Relaxed structures: P-4m2 InGaSb2(100) [zincblende (110)] on Pnma YScO3(001)

3 cells of InGaSb2(100) on 2 of YScO3(001), with [011] along [010]; the film is strained by +4.6% and +1.2% in the plane and −1.4% along its normal. The learned potential PET-MAD placed the film on the substrate, for up to three pairs of terminations. DFT then relaxed up to 6 Å on each side of the interface, with the rest of the substrate held and the rest of the film rigid, and the same atoms of each slab alone.

The interface (15 Ga, 15 In, 84 O, 30 Sb, 28 Sc and 28 Y atoms), relaxed in r2SCAN+rVV10:
200
Lattice="0 7.8883 0 -11.4296 0 0 0 0 53.76" pbc="T T F"
O -9.337 0.181 7.135
O -3.622 0.181 7.135
O -9.34 3.762 7.131
O -3.625 3.762 7.131
O -11.103 5.915 7.4
O -5.389 5.915 7.4
Y -8.353 1.974 7.872
Y -2.638 1.974 7.872
Sc -11.206 3.983 7.916
Sc -5.491 3.983 7.916
Y -8.82 5.918 7.903
Y -3.105 5.918 7.903
Sc -11.205 7.848 7.921
Sc -5.49 7.848 7.921
O -6.083 1.972 8.167
O -0.369 1.972 8.167
O -7.368 4.486 8.988
O -1.653 4.486 8.988
O -7.363 7.343 8.99
O -1.648 7.343 8.99
O -10.348 4.363 9.678
O -4.633 4.363 9.678
O -10.343 7.458 9.678
O -4.629 7.458 9.678
O -8.898 1.971 9.946
O -3.183 1.971 9.946
Y -6.072 5.912 10.456
Y -0.357 5.912 10.456
Sc -8.53 3.961 10.623
Sc -2.815 3.961 10.623
Sc -8.528 7.87 10.623
Sc -2.813 7.87 10.623
Y -11.048 1.973 10.733
Y -5.333 1.973 10.733
O -8.233 5.916 11.324
O -2.518 5.916 11.324
O -6.818 0.572 11.663
O -1.103 0.572 11.663
O -6.818 3.376 11.662
O -1.103 3.376 11.662
O -9.674 0.532 12.295
O -3.959 0.532 12.295
O -9.674 3.413 12.295
O -3.959 3.413 12.295
O -11.104 5.916 12.618
O -5.389 5.916 12.618
Y -8.208 1.972 13.218
Y -2.494 1.972 13.218
Sc -5.715 0 13.32
Sc 0 0 13.32
Sc -5.715 3.944 13.32
Sc 0 3.944 13.32
Y -8.936 5.916 13.423
Y -3.221 5.916 13.423
O -6.041 1.972 14.023
O -0.326 1.972 14.023
O -7.471 4.476 14.346
O -1.756 4.476 14.346
O -7.471 7.357 14.346
O -1.756 7.357 14.346
O -10.328 4.476 15.004
O -4.613 4.476 15.004
O -10.328 7.357 15.004
O -4.613 7.357 15.004
O -8.898 1.972 15.327
O -3.183 1.972 15.327
Y -6.079 5.916 15.927
Y -0.364 5.916 15.927
Sc -8.572 0 16.029
Sc -2.857 0 16.029
Sc -8.572 3.944 16.029
Sc -2.857 3.944 16.029
Y -11.066 1.972 16.131
Y -5.351 1.972 16.131
O -8.246 5.916 16.731
O -2.531 5.916 16.731
O -6.816 0.532 17.054
O -1.102 0.532 17.054
O -6.816 3.413 17.054
O -1.102 3.413 17.054
O -9.674 0.532 17.712
O -3.959 0.532 17.712
O -9.674 3.413 17.712
O -3.959 3.413 17.712
O -11.104 5.916 18.035
O -5.389 5.916 18.035
Y -8.208 1.972 18.635
Y -2.494 1.972 18.635
Sc -5.715 0 18.737
Sc 0 0 18.737
Sc -5.715 3.944 18.737
Sc 0 3.944 18.737
Y -8.936 5.916 18.84
Y -3.221 5.916 18.84
O -6.041 1.972 19.439
O -0.326 1.972 19.439
O -7.471 4.476 19.763
O -1.756 4.476 19.763
O -7.471 7.357 19.763
O -1.756 7.357 19.763
O -10.319 4.485 20.408
O -4.605 4.475 20.407
O -4.61 7.315 20.405
O -10.318 7.371 20.413
O -3.195 1.972 20.738
O -8.87 1.971 20.763
Y -0.379 5.923 21.3
Sc -8.56 0.014 21.421
Sc -8.579 3.941 21.444
Sc -2.869 3.932 21.424
Y -6.036 5.885 21.412
Sc -2.894 7.887 21.439
Y -11.044 1.952 21.53
Y -5.37 2.02 21.591
O -8.235 5.93 22.096
O -2.541 5.901 22.096
O -1.062 0.51 22.362
O -1.072 3.38 22.424
O -6.782 3.576 22.419
O -6.869 0.54 22.543
O -4.101 0.633 23.03
O -9.713 3.336 23.128
O -4.041 3.456 23.083
O -9.663 0.397 23.198
O -11.075 5.85 23.448
O -5.411 6 23.636
Y -2.524 1.969 24.012
Y -8.26 1.936 24.123
Sc -0.122 3.923 24.125
Y -8.873 6.073 24.128
Sc -0.183 7.787 24.106
Sc -5.739 0.139 24.206
Sc -5.781 3.963 24.18
Y -3.089 5.794 24.247
O -6.149 2.052 24.666
O -2.015 7.565 24.731
O -0.275 1.907 24.929
O -1.897 4.134 24.872
O -7.768 4.29 25.05
O -7.659 7.652 25.22
Ga -4.28 4.283 26.68
Ga -0.805 1.421 26.762
Sb -3.562 1.634 26.816
Sb -10.753 6.945 26.837
Sb -7.122 4.609 27.036
Ga -8.096 7.14 27.042
Sb -11.219 2.856 28.864
Sb -3.485 5.495 28.944
In -0.619 5.561 28.94
In -8.412 2.991 28.962
In -4.323 0.287 29.101
Sb -7.166 0.465 29.144
Ga -0.559 1.647 31.137
Ga -4.366 4.289 31.143
Sb -7.148 4.426 31.076
Sb -10.96 7.01 31.115
Sb -3.287 1.796 31.201
Ga -8.213 6.931 31.157
Sb -7.268 0.293 33.327
In -4.395 0.351 33.327
Sb -11.078 2.922 33.327
In -8.204 2.981 33.327
Sb -3.458 5.551 33.327
In -0.585 5.61 33.327
Ga -0.564 1.664 35.518
Sb -3.321 1.778 35.517
Ga -4.374 4.293 35.518
Sb -7.131 4.408 35.517
Ga -8.184 6.923 35.518
Sb -10.941 7.037 35.517
Sb -7.268 0.293 37.708
In -4.395 0.351 37.709
Sb -11.078 2.922 37.708
In -8.204 2.981 37.709
Sb -3.458 5.551 37.708
In -0.585 5.61 37.709
Ga -0.564 1.664 39.9
Sb -3.321 1.778 39.899
Ga -4.374 4.293 39.9
Sb -7.131 4.408 39.899
Ga -8.184 6.923 39.9
Sb -10.941 7.037 39.899
Sb -7.268 0.293 42.09
In -4.395 0.351 42.09
Sb -11.078 2.922 42.09
In -8.204 2.981 42.09
Sb -3.458 5.551 42.09
In -0.585 5.61 42.09
Ga -0.537 1.679 44.32
Sb -3.291 1.805 44.291
Ga -4.347 4.308 44.32
Sb -7.101 4.435 44.291
Ga -8.157 6.938 44.32
Sb -10.911 7.064 44.291
In -8.469 2.608 45.917
In -0.849 5.237 45.917
In -4.659 7.867 45.917
Sb -7.375 0.121 46.637
Sb -11.185 2.751 46.637
Sb -3.565 5.38 46.637

The strained slab of P-4m2 InGaSb2(100) [zincblende (110)] alone (15 Ga, 15 In and 30 Sb atoms), relaxed in r2SCAN+rVV10:
60
Lattice="0 7.8883 0 -11.4296 0 0 0 0 33.6" pbc="T T F"
Sb -3.37 1.654 6.723
Sb -7.181 4.282 6.721
Sb -10.99 6.912 6.722
Ga -0.802 1.28 7.558
Ga -4.613 3.911 7.558
Ga -8.422 6.539 7.558
In -4.353 0.375 9.079
In -8.163 3.005 9.078
In -0.543 5.634 9.078
Sb -7.222 0.317 9.244
Sb -11.032 2.946 9.244
Sb -3.412 5.576 9.244
Sb -3.312 1.751 11.346
Sb -7.122 4.38 11.346
Sb -10.932 7.009 11.346
Ga -0.547 1.647 11.405
Ga -4.358 4.277 11.405
Ga -8.167 6.906 11.405
Sb -7.25 0.289 13.569
In -4.376 0.347 13.57
Sb -11.059 2.918 13.569
In -8.186 2.977 13.57
Sb -3.44 5.548 13.569
In -0.566 5.606 13.57
Ga -0.545 1.66 15.761
Sb -3.302 1.774 15.76
Ga -4.355 4.289 15.761
Sb -7.112 4.404 15.76
Ga -8.165 6.919 15.761
Sb -10.922 7.033 15.76
Sb -7.25 0.289 17.951
In -4.376 0.347 17.951
Sb -11.059 2.918 17.951
In -8.186 2.977 17.951
Sb -3.44 5.548 17.951
In -0.566 5.606 17.951
Ga -0.545 1.66 20.142
Sb -3.302 1.774 20.141
Ga -4.355 4.289 20.142
Sb -7.112 4.404 20.141
Ga -8.165 6.919 20.142
Sb -10.922 7.033 20.141
Sb -7.25 0.289 22.332
In -4.376 0.347 22.332
Sb -11.059 2.918 22.332
In -8.186 2.977 22.332
Sb -3.44 5.548 22.332
In -0.566 5.606 22.332
Sb -3.272 1.801 24.534
Sb -7.082 4.431 24.534
Sb -10.892 7.06 24.534
Ga -0.518 1.675 24.563
Ga -4.328 4.304 24.563
Ga -8.138 6.934 24.563
In -8.45 2.604 26.16
In -0.83 5.233 26.16
In -4.64 7.863 26.16
Sb -7.356 0.117 26.88
Sb -11.166 2.747 26.88
Sb -3.546 5.376 26.88

The interface (15 Ga, 15 In, 84 O, 30 Sb, 28 Sc and 28 Y atoms), relaxed in r2SCAN+rVV10:
200
Lattice="0 7.8883 0 -11.4296 0 0 0 0 53.76" pbc="T T F"
O -9.337 0.181 6.977
O -3.622 0.181 6.977
O -9.34 3.762 6.974
O -3.625 3.762 6.974
O -11.103 5.915 7.243
O -5.389 5.915 7.243
Y -8.353 1.974 7.714
Y -2.638 1.974 7.714
Y -8.82 5.918 7.746
Y -3.105 5.918 7.746
Sc -11.206 3.983 7.758
Sc -5.491 3.983 7.758
Sc -11.205 7.848 7.763
Sc -5.49 7.848 7.763
O -6.083 1.972 8.01
O -0.369 1.972 8.01
O -7.368 4.486 8.831
O -1.653 4.486 8.831
O -7.363 7.343 8.833
O -1.648 7.343 8.833
O -10.348 4.363 9.521
O -4.633 4.363 9.521
O -10.343 7.458 9.521
O -4.629 7.458 9.521
O -8.898 1.971 9.789
O -3.183 1.971 9.789
Y -6.072 5.912 10.299
Y -0.357 5.912 10.299
Sc -8.53 3.961 10.466
Sc -2.815 3.961 10.466
Sc -8.528 7.87 10.466
Sc -2.813 7.87 10.466
Y -11.048 1.973 10.576
Y -5.333 1.973 10.576
O -8.233 5.916 11.167
O -2.518 5.916 11.167
O -6.818 0.572 11.505
O -1.103 0.572 11.505
O -6.818 3.376 11.505
O -1.103 3.376 11.505
O -9.674 0.532 12.138
O -3.959 0.532 12.138
O -9.674 3.413 12.138
O -3.959 3.413 12.138
O -11.104 5.916 12.461
O -5.389 5.916 12.461
Y -8.208 1.972 13.061
Y -2.494 1.972 13.061
Sc -5.715 0 13.163
Sc 0 0 13.163
Sc -5.715 3.944 13.163
Sc 0 3.944 13.163
Y -8.936 5.916 13.266
Y -3.221 5.916 13.266
O -6.041 1.972 13.865
O -0.326 1.972 13.865
O -7.471 4.476 14.188
O -1.756 4.476 14.188
O -7.471 7.357 14.188
O -1.756 7.357 14.188
O -10.328 4.476 14.846
O -4.613 4.476 14.846
O -10.328 7.357 14.846
O -4.613 7.357 14.846
O -8.898 1.972 15.17
O -3.183 1.972 15.17
Y -6.079 5.916 15.769
Y -0.364 5.916 15.769
Sc -8.572 0 15.872
Sc -2.857 0 15.872
Sc -8.572 3.944 15.872
Sc -2.857 3.944 15.872
Y -11.066 1.972 15.974
Y -5.351 1.972 15.974
O -8.246 5.916 16.574
O -2.531 5.916 16.574
O -6.816 0.532 16.897
O -1.102 0.532 16.897
O -6.816 3.413 16.897
O -1.102 3.413 16.897
O -9.674 0.532 17.555
O -3.959 0.532 17.555
O -9.674 3.413 17.555
O -3.959 3.413 17.555
O -11.104 5.916 17.878
O -5.389 5.916 17.878
Y -8.208 1.972 18.478
Y -2.494 1.972 18.478
Sc -5.715 0 18.58
Sc 0 0 18.58
Sc -5.715 3.944 18.58
Sc 0 3.944 18.58
Y -8.936 5.916 18.683
Y -3.221 5.916 18.683
O -6.041 1.972 19.282
O -0.326 1.972 19.282
O -7.471 4.476 19.605
O -1.756 4.476 19.605
O -7.471 7.357 19.605
O -1.756 7.357 19.605
O -4.556 4.49 20.222
O -4.542 7.288 20.205
O -10.336 4.5 20.251
O -10.344 7.406 20.278
O -8.866 1.963 20.602
O -3.2 1.967 20.614
Y -6.096 5.896 21.203
Y -0.341 5.95 21.16
Sc -8.545 0.022 21.277
Sc -2.9 -0.001 21.26
Sc -8.579 3.924 21.304
Sc -2.899 3.928 21.275
Y -11.054 1.927 21.392
Y -5.399 2.032 21.455
O -8.325 5.918 21.916
O -6.662 3.752 22.034
O -2.499 5.896 21.964
O -6.648 0.221 22.055
O -1.064 0.504 22.309
O -1.186 3.299 22.441
O -9.87 3.272 22.851
O -9.648 0.401 23.049
O -4.043 0.582 22.953
O -4.015 3.453 23.025
O -11.119 5.845 23.405
O -5.395 5.941 23.529
Sc -5.895 0.073 23.861
Y -2.58 1.931 23.872
Sc -6.091 3.944 23.978
Sc -0.128 3.903 23.998
Y -3.153 5.824 24.007
Y -8.871 6.055 23.989
Sc -0.163 7.791 24.033
O -6.421 1.992 24.099
Y -8.678 2.004 24.331
O -8.039 4.167 24.576
O -1.98 7.526 24.658
O -11.226 1.969 24.848
O -1.962 4.201 24.997
O -7.59 7.601 24.96
Sb -5.738 4.568 26.907
Sb -10.169 6.861 26.902
Sb -2.716 1.509 27
In -11.347 1.588 27.033
In -7.326 6.924 27.021
In -2.879 4.237 27.092
Sb -9.772 3.236 28.805
Ga -6.904 3.227 28.912
Sb -6.088 0.651 28.985
Ga -10.875 5.699 29.15
Sb -2.121 5.912 29.148
Ga -3.39 0.426 29.241
In -10.825 1.839 31.098
Sb -6.189 4.386 31.21
In -3.321 4.402 31.21
Sb -9.944 7.008 31.249
In -7.102 7.087 31.19
Sb -2.313 1.744 31.261
Ga -3.272 0.476 33.394
Sb -6.03 0.59 33.393
Ga -7.082 3.105 33.394
Sb -9.84 3.22 33.393
Ga -10.892 5.735 33.394
Sb -2.22 5.849 33.393
Sb -2.357 1.734 35.584
In -10.913 1.792 35.584
Sb -6.167 4.363 35.584
In -3.293 4.422 35.584
Sb -9.977 6.993 35.584
In -7.103 7.051 35.584
Ga -3.272 0.476 37.775
Sb -6.03 0.59 37.774
Ga -7.082 3.105 37.775
Sb -9.84 3.22 37.774
Ga -10.892 5.735 37.775
Sb -2.22 5.849 37.774
Sb -2.357 1.734 39.965
In -10.913 1.792 39.965
Sb -6.167 4.363 39.965
In -3.293 4.422 39.965
Sb -9.977 6.993 39.965
In -7.103 7.051 39.965
Ga -3.272 0.476 42.156
Sb -6.03 0.59 42.156
Ga -7.082 3.105 42.156
Sb -9.84 3.22 42.156
Ga -10.892 5.735 42.156
Sb -2.22 5.849 42.156
Sb -2.32 1.784 44.298
Sb -6.13 4.414 44.298
Sb -9.94 7.043 44.298
In -10.874 1.842 44.436
In -3.254 4.472 44.436
In -7.064 7.101 44.436
Ga -3.516 0.126 45.976
Ga -7.326 2.755 45.976
Ga -11.136 5.385 45.976
Sb -6.09 0.482 46.796
Sb -9.899 3.112 46.796
Sb -2.28 5.741 46.796

The strained slab of P-4m2 InGaSb2(100) [zincblende (110)] alone (15 Ga, 15 In and 30 Sb atoms), relaxed in r2SCAN+rVV10:
60
Lattice="0 7.8883 0 -11.4296 0 0 0 0 33.6" pbc="T T F"
Sb -2.466 1.554 6.746
Sb -6.275 4.183 6.745
Sb -10.084 6.813 6.746
In -11.168 1.419 7.454
In -3.549 4.048 7.454
In -7.358 6.678 7.453
Ga -3.245 0.499 9.061
Sb -5.999 0.616 9.071
Ga -7.055 3.128 9.06
Sb -9.809 3.245 9.072
Ga -10.865 5.758 9.061
Sb -2.19 5.874 9.072
Sb -2.363 1.712 11.284
In -10.909 1.788 11.265
Sb -6.173 4.342 11.284
In -3.29 4.417 11.266
Sb -9.982 6.971 11.284
In -7.099 7.047 11.265
Ga -3.276 0.463 13.467
Sb -6.033 0.578 13.466
Ga -7.086 3.093 13.467
Sb -9.843 3.207 13.466
Ga -10.895 5.722 13.467
Sb -2.223 5.837 13.466
Sb -2.36 1.721 15.657
In -10.916 1.78 15.657
Sb -6.17 4.351 15.657
In -3.296 4.409 15.657
Sb -9.98 6.98 15.657
In -7.106 7.039 15.657
Ga -3.276 0.463 17.848
Sb -6.033 0.578 17.848
Ga -7.086 3.093 17.848
Sb -9.843 3.207 17.848
Ga -10.895 5.722 17.848
Sb -2.223 5.837 17.848
Sb -2.36 1.721 20.038
In -10.916 1.78 20.039
Sb -6.17 4.351 20.038
In -3.296 4.409 20.039
Sb -9.98 6.98 20.038
In -7.106 7.039 20.039
Ga -3.276 0.463 22.23
Sb -6.033 0.578 22.229
Ga -7.086 3.093 22.23
Sb -9.843 3.207 22.229
Ga -10.895 5.722 22.23
Sb -2.223 5.837 22.229
Sb -2.324 1.772 24.372
Sb -6.133 4.401 24.372
Sb -9.943 7.031 24.372
In -10.877 1.83 24.509
In -3.257 4.459 24.509
In -7.067 7.089 24.509
Ga -3.519 0.113 26.049
Ga -7.329 2.743 26.049
Ga -11.139 5.372 26.049
Sb -6.093 0.469 26.869
Sb -9.903 3.099 26.869
Sb -2.283 5.728 26.869
